Relaxed structures from a DFT study of Rh(EtCp)(CO) adsorbed on Rh(111)

They can include metastable forms and reference structures, such as a clean host or a free molecule. Learned potentials proposed many of the starting structures, and made any amorphous part.

A slab (C8H9ORh101), relaxed in rev-vdW-DF2 with the first 50 atoms held:
119
Lattice="13.4753 0 0 -6.7377 11.67 0 0 0 25" pbc="T T F"
Rh 0 1.556 6
Rh 2.695 1.556 6
Rh 5.39 1.556 6
Rh 8.085 1.556 6
Rh 10.78 1.556 6
Rh -1.347 3.89 6
Rh 1.348 3.89 6
Rh 4.043 3.89 6
Rh 6.738 3.89 6
Rh 9.433 3.89 6
Rh -2.695 6.224 6
Rh 0 6.224 6
Rh 2.695 6.224 6
Rh 5.39 6.224 6
Rh 8.085 6.224 6
Rh -4.043 8.558 6
Rh -1.347 8.558 6
Rh 1.348 8.558 6
Rh 4.043 8.558 6
Rh 6.738 8.558 6
Rh -5.39 10.892 6
Rh -2.695 10.892 6
Rh 0 10.892 6
Rh 2.695 10.892 6
Rh 5.39 10.892 6
Rh 1.348 0.778 8.2
Rh 4.043 0.778 8.2
Rh 6.738 0.778 8.2
Rh 9.433 0.778 8.2
Rh 12.128 0.778 8.2
Rh 0 3.112 8.2
Rh 2.695 3.112 8.2
Rh 5.39 3.112 8.2
Rh 8.085 3.112 8.2
Rh 10.78 3.112 8.2
Rh -1.347 5.446 8.2
Rh 1.348 5.446 8.2
Rh 4.043 5.446 8.2
Rh 6.738 5.446 8.2
Rh 9.433 5.446 8.2
Rh -2.695 7.78 8.2
Rh 0 7.78 8.2
Rh 2.695 7.78 8.2
Rh 5.39 7.78 8.2
Rh 8.085 7.78 8.2
Rh -4.043 10.114 8.2
Rh -1.347 10.114 8.2
Rh 1.348 10.114 8.2
Rh 4.043 10.114 8.2
Rh 6.738 10.114 8.2
Rh 0 0 10.359
Rh 2.696 0.005 10.363
Rh 5.388 0.008 10.361
Rh 8.084 0 10.359
Rh 10.779 -0.001 10.361
Rh -1.348 2.335 10.36
Rh 1.351 2.336 10.361
Rh 6.727 2.334 10.359
Rh 9.428 2.334 10.359
Rh 4.042 2.351 10.386
Rh 0.005 4.667 10.364
Rh 2.711 4.658 10.386
Rh 5.395 4.671 10.355
Rh 8.076 4.668 10.37
Rh 10.777 4.667 10.361
Rh -1.349 7 10.36
Rh 1.353 6.996 10.363
Rh 4.039 6.992 10.361
Rh 6.733 6.995 10.368
Rh 9.422 6.995 10.367
Rh -2.697 9.335 10.359
Rh -0.001 9.335 10.358
Rh 2.695 9.333 10.361
Rh 5.388 9.333 10.359
Rh 8.083 9.333 10.361
Rh 2.684 1.539 12.534
Rh 5.394 1.521 12.53
Rh 8.089 1.547 12.531
Rh -0.004 1.551 12.53
Rh 10.784 1.551 12.529
Rh -1.35 3.887 12.532
Rh 1.331 3.884 12.533
Rh 6.777 3.855 12.533
Rh 9.44 3.888 12.537
Rh -2.69 6.222 12.533
Rh -0.006 6.225 12.531
Rh 2.674 6.242 12.532
Rh 8.095 6.229 12.546
Rh 5.38 6.277 12.542
Rh -4.04 8.561 12.534
Rh -1.346 8.555 12.529
Rh 1.345 8.561 12.531
Rh 4.042 8.562 12.533
Rh 6.741 8.566 12.533
Rh -5.392 10.887 12.531
Rh -2.696 10.88 12.532
Rh 0.003 10.883 12.529
Rh 2.698 10.891 12.531
Rh 5.39 10.894 12.53
Rh 4.041 3.887 12.726
Rh 5.69 4.836 14.645
C 3.932 3.734 14.657
H 9.051 3.761 15.136
H 7.422 1.819 15.197
H 8.187 6.349 15.249
O 3.28 3.29 15.534
C 7.346 5.85 15.733
H 8.986 1.411 15.944
H 5.819 7.497 15.91
C 8.091 2.042 16.047
C 8.477 3.517 16.053
C 6.103 6.466 16.105
C 7.331 4.472 16.164
C 5.308 5.475 16.749
C 6.061 4.249 16.779
H 9.165 3.723 16.894
H 7.574 1.745 16.972
H 4.298 5.609 17.128
H 5.705 3.305 17.184

A slab (C8H9ORh101), relaxed in rev-vdW-DF2 with the first 50 atoms held:
119
Lattice="13.4753 0 0 -6.7377 11.67 0 0 0 25" pbc="T T F"
Rh 0 1.556 6
Rh 2.695 1.556 6
Rh 5.39 1.556 6
Rh 8.085 1.556 6
Rh 10.78 1.556 6
Rh -1.347 3.89 6
Rh 1.348 3.89 6
Rh 4.043 3.89 6
Rh 6.738 3.89 6
Rh 9.433 3.89 6
Rh -2.695 6.224 6
Rh 0 6.224 6
Rh 2.695 6.224 6
Rh 5.39 6.224 6
Rh 8.085 6.224 6
Rh -4.043 8.558 6
Rh -1.347 8.558 6
Rh 1.348 8.558 6
Rh 4.043 8.558 6
Rh 6.738 8.558 6
Rh -5.39 10.892 6
Rh -2.695 10.892 6
Rh 0 10.892 6
Rh 2.695 10.892 6
Rh 5.39 10.892 6
Rh 1.348 0.778 8.2
Rh 4.043 0.778 8.2
Rh 6.738 0.778 8.2
Rh 9.433 0.778 8.2
Rh 12.128 0.778 8.2
Rh 0 3.112 8.2
Rh 2.695 3.112 8.2
Rh 5.39 3.112 8.2
Rh 8.085 3.112 8.2
Rh 10.78 3.112 8.2
Rh -1.347 5.446 8.2
Rh 1.348 5.446 8.2
Rh 4.043 5.446 8.2
Rh 6.738 5.446 8.2
Rh 9.433 5.446 8.2
Rh -2.695 7.78 8.2
Rh 0 7.78 8.2
Rh 2.695 7.78 8.2
Rh 5.39 7.78 8.2
Rh 8.085 7.78 8.2
Rh -4.043 10.114 8.2
Rh -1.347 10.114 8.2
Rh 1.348 10.114 8.2
Rh 4.043 10.114 8.2
Rh 6.738 10.114 8.2
Rh 8.098 4.678 10.339
Rh 2.694 0.009 10.374
Rh 5.387 0.014 10.38
Rh 8.081 0.004 10.363
Rh 10.777 -0.001 10.36
Rh 13.473 0 10.358
Rh 1.355 2.329 10.374
Rh 4.048 2.338 10.365
Rh 6.736 2.344 10.359
Rh 9.427 2.331 10.362
Rh 12.125 2.334 10.359
Rh -2.696 4.668 10.357
Rh 0.006 4.665 10.36
Rh 2.707 4.659 10.38
Rh 5.398 4.66 10.364
Rh -4.043 7.001 10.356
Rh -1.345 7.003 10.359
Rh 1.351 6.996 10.364
Rh 4.044 6.995 10.365
Rh 6.73 6.998 10.364
Rh -2.695 9.343 10.358
Rh -0.002 9.342 10.362
Rh 2.693 9.334 10.362
Rh 5.387 9.334 10.36
Rh 8.083 9.335 10.358
Rh 8.086 1.548 12.544
Rh -0.033 1.552 12.526
Rh 10.772 1.554 12.53
Rh -1.355 3.89 12.53
Rh 1.325 3.899 12.524
Rh 6.778 3.912 12.499
Rh 9.435 3.894 12.522
Rh -2.692 6.223 12.53
Rh -0.004 6.224 12.529
Rh 2.695 6.224 12.537
Rh 8.092 6.224 12.522
Rh -4.045 8.548 12.529
Rh 6.733 8.549 12.53
Rh -1.349 8.552 12.53
Rh 1.346 8.556 12.533
Rh 4.041 8.557 12.533
Rh -5.408 10.862 12.527
Rh -2.699 10.863 12.526
Rh -0.001 10.889 12.537
Rh 2.694 10.887 12.531
Rh 5.382 10.884 12.53
Rh 2.623 1.511 12.566
Rh 5.4 1.543 12.647
Rh 5.386 6.226 12.557
Rh 4.035 3.91 12.665
C 4.121 2.386 14.13
O 3.163 1.825 14.685
Rh 5.763 3.297 14.705
H 6.449 0.008 15.307
H 8.607 1.341 15.457
H 8.546 4.053 15.487
C 7.57 3.848 15.924
H 6.579 5.864 15.914
C 6.533 4.803 16.146
C 7.075 0.004 16.216
H 0.997 10.796 16.165
C 7.901 1.285 16.305
C 7.103 2.552 16.342
C 5.414 4.109 16.73
C 5.77 2.733 16.855
H 4.464 4.556 17.013
H -0.324 11.547 17.086
H 8.527 1.26 17.218
H 5.124 1.944 17.232

A slab (C8H9ORh101), relaxed in rev-vdW-DF2 with the first 50 atoms held:
119
Lattice="13.4753 0 0 -6.7377 11.67 0 0 0 25" pbc="T T F"
Rh 0 1.556 6
Rh 2.695 1.556 6
Rh 5.39 1.556 6
Rh 8.085 1.556 6
Rh 10.78 1.556 6
Rh -1.347 3.89 6
Rh 1.348 3.89 6
Rh 4.043 3.89 6
Rh 6.738 3.89 6
Rh 9.433 3.89 6
Rh -2.695 6.224 6
Rh 0 6.224 6
Rh 2.695 6.224 6
Rh 5.39 6.224 6
Rh 8.085 6.224 6
Rh -4.043 8.558 6
Rh -1.347 8.558 6
Rh 1.348 8.558 6
Rh 4.043 8.558 6
Rh 6.738 8.558 6
Rh -5.39 10.892 6
Rh -2.695 10.892 6
Rh 0 10.892 6
Rh 2.695 10.892 6
Rh 5.39 10.892 6
Rh 1.348 0.778 8.2
Rh 4.043 0.778 8.2
Rh 6.738 0.778 8.2
Rh 9.433 0.778 8.2
Rh 12.128 0.778 8.2
Rh 0 3.112 8.2
Rh 2.695 3.112 8.2
Rh 5.39 3.112 8.2
Rh 8.085 3.112 8.2
Rh 10.78 3.112 8.2
Rh -1.347 5.446 8.2
Rh 1.348 5.446 8.2
Rh 4.043 5.446 8.2
Rh 6.738 5.446 8.2
Rh 9.433 5.446 8.2
Rh -2.695 7.78 8.2
Rh 0 7.78 8.2
Rh 2.695 7.78 8.2
Rh 5.39 7.78 8.2
Rh 8.085 7.78 8.2
Rh -4.043 10.114 8.2
Rh -1.347 10.114 8.2
Rh 1.348 10.114 8.2
Rh 4.043 10.114 8.2
Rh 6.738 10.114 8.2
Rh 0 0.003 10.359
Rh 2.699 0.002 10.362
Rh 5.393 0.007 10.374
Rh 8.08 0.006 10.373
Rh 10.776 0.002 10.361
Rh 1.351 2.334 10.365
Rh 4.047 2.323 10.37
Rh 6.738 2.332 10.363
Rh 9.426 2.325 10.37
Rh 12.124 2.333 10.364
Rh 0 4.664 10.359
Rh 2.703 4.66 10.368
Rh 5.383 4.662 10.361
Rh 8.092 4.663 10.357
Rh 10.772 4.66 10.364
Rh -4.041 7.003 10.356
Rh -1.347 7.001 10.355
Rh 1.348 7 10.356
Rh 4.041 7.003 10.358
Rh 6.737 7.001 10.358
Rh -5.39 9.337 10.359
Rh -2.692 9.341 10.36
Rh 2.693 9.34 10.359
Rh 5.39 9.337 10.359
Rh 0 9.351 10.383
Rh 0.003 1.555 12.535
Rh 2.7 1.552 12.535
Rh 10.781 1.554 12.536
Rh -1.342 3.89 12.533
Rh 1.347 3.888 12.534
Rh 4.04 3.893 12.539
Rh 9.439 3.894 12.537
Rh 6.742 3.976 12.508
Rh -2.693 6.22 12.532
Rh 0.001 6.214 12.529
Rh 2.697 6.221 12.532
Rh 5.385 6.24 12.528
Rh 8.097 6.243 12.526
Rh -1.357 8.531 12.526
Rh 1.36 8.533 12.524
Rh -4.041 8.558 12.531
Rh 4.046 8.559 12.531
Rh 6.739 8.564 12.529
Rh -5.392 10.892 12.53
Rh -2.717 10.884 12.531
Rh 2.719 10.887 12.527
Rh 5.395 10.892 12.529
Rh 8.089 1.575 12.646
Rh -0.001 10.806 12.56
Rh 5.393 1.582 12.662
C 6.729 0.88 14.151
Rh 6.776 2.76 14.707
O -0.009 11.437 14.691
H 9.998 1.763 15.306
H 9.873 4.3 15.402
H 7.466 5.568 15.47
C 7.181 4.615 15.914
H 4.936 4.72 15.935
H 11.402 2.484 16.128
C 10.316 2.33 16.198
C 5.847 4.168 16.155
C 8.098 3.584 16.323
C 9.591 3.673 16.268
C 5.923 2.856 16.741
C 7.303 2.504 16.847
H 5.079 2.24 17.039
H 10.12 1.71 17.085
H 7.689 1.559 17.223
H 9.927 4.23 17.163

A slab (C8H9ORh101), relaxed in rev-vdW-DF2 with the first 50 atoms held:
119
Lattice="13.4753 0 0 -6.7377 11.67 0 0 0 25" pbc="T T F"
Rh 0 1.556 6
Rh 2.695 1.556 6
Rh 5.39 1.556 6
Rh 8.085 1.556 6
Rh 10.78 1.556 6
Rh -1.347 3.89 6
Rh 1.348 3.89 6
Rh 4.043 3.89 6
Rh 6.738 3.89 6
Rh 9.433 3.89 6
Rh -2.695 6.224 6
Rh 0 6.224 6
Rh 2.695 6.224 6
Rh 5.39 6.224 6
Rh 8.085 6.224 6
Rh -4.043 8.558 6
Rh -1.347 8.558 6
Rh 1.348 8.558 6
Rh 4.043 8.558 6
Rh 6.738 8.558 6
Rh -5.39 10.892 6
Rh -2.695 10.892 6
Rh 0 10.892 6
Rh 2.695 10.892 6
Rh 5.39 10.892 6
Rh 1.348 0.778 8.2
Rh 4.043 0.778 8.2
Rh 6.738 0.778 8.2
Rh 9.433 0.778 8.2
Rh 12.128 0.778 8.2
Rh 0 3.112 8.2
Rh 2.695 3.112 8.2
Rh 5.39 3.112 8.2
Rh 8.085 3.112 8.2
Rh 10.78 3.112 8.2
Rh -1.347 5.446 8.2
Rh 1.348 5.446 8.2
Rh 4.043 5.446 8.2
Rh 6.738 5.446 8.2
Rh 9.433 5.446 8.2
Rh -2.695 7.78 8.2
Rh 0 7.78 8.2
Rh 2.695 7.78 8.2
Rh 5.39 7.78 8.2
Rh 8.085 7.78 8.2
Rh -4.043 10.114 8.2
Rh -1.347 10.114 8.2
Rh 1.348 10.114 8.2
Rh 4.043 10.114 8.2
Rh 6.738 10.114 8.2
Rh 1.347 2.332 10.361
Rh 4.04 2.331 10.359
Rh 6.736 2.331 10.361
Rh 9.431 2.334 10.359
Rh 12.127 2.333 10.358
Rh -2.697 4.676 10.361
Rh -0.001 4.668 10.359
Rh 2.693 4.668 10.361
Rh 5.391 4.668 10.359
Rh 8.086 4.673 10.363
Rh -4.043 7.019 10.385
Rh -1.358 7.002 10.36
Rh 1.343 7.003 10.359
Rh 4.042 7.003 10.36
Rh 6.741 7.004 10.361
Rh -5.375 9.326 10.386
Rh -2.69 9.339 10.355
Rh -0.01 9.336 10.37
Rh 2.692 9.335 10.362
Rh 5.395 9.335 10.364
Rh -6.732 11.664 10.364
Rh -4.046 11.66 10.361
Rh -1.352 11.663 10.368
Rh 1.337 11.664 10.367
Rh 4.041 11.668 10.36
Rh -0.003 1.559 12.531
Rh 2.694 1.56 12.533
Rh 5.393 1.564 12.533
Rh 8.088 1.559 12.533
Rh 10.782 1.553 12.529
Rh -1.344 3.882 12.53
Rh 1.351 3.889 12.531
Rh 4.043 3.892 12.53
Rh 6.736 3.885 12.531
Rh 9.432 3.878 12.531
Rh -2.69 6.189 12.53
Rh 0.004 6.216 12.532
Rh 2.699 6.219 12.529
Rh 5.386 6.219 12.53
Rh 8.073 6.206 12.534
Rh -1.309 8.524 12.535
Rh 1.355 8.558 12.537
Rh 4.04 8.555 12.531
Rh 6.722 8.552 12.533
Rh -5.411 10.91 12.532
Rh -2.705 10.945 12.541
Rh 0.009 10.899 12.545
Rh 2.7 10.892 12.533
Rh 5.384 10.893 12.531
Rh -4.044 8.554 12.725
Rh -2.4 9.506 14.645
C -4.121 8.35 14.653
H 1.011 8.621 15.068
H -0.481 6.569 15.213
H -0.001 11.17 15.256
O 8.727 7.863 15.526
C -0.803 10.607 15.738
H 1.137 6.285 15.9
H 4.305 0.477 15.961
C 0.204 6.851 16.033
C 0.483 8.35 16.007
C -0.722 9.224 16.143
C -2.079 11.134 16.133
H 1.184 8.618 16.821
C -1.969 8.905 16.765
C -2.8 10.08 16.764
H -0.253 6.533 16.982
H -2.257 7.933 17.155
H -3.814 10.139 17.152
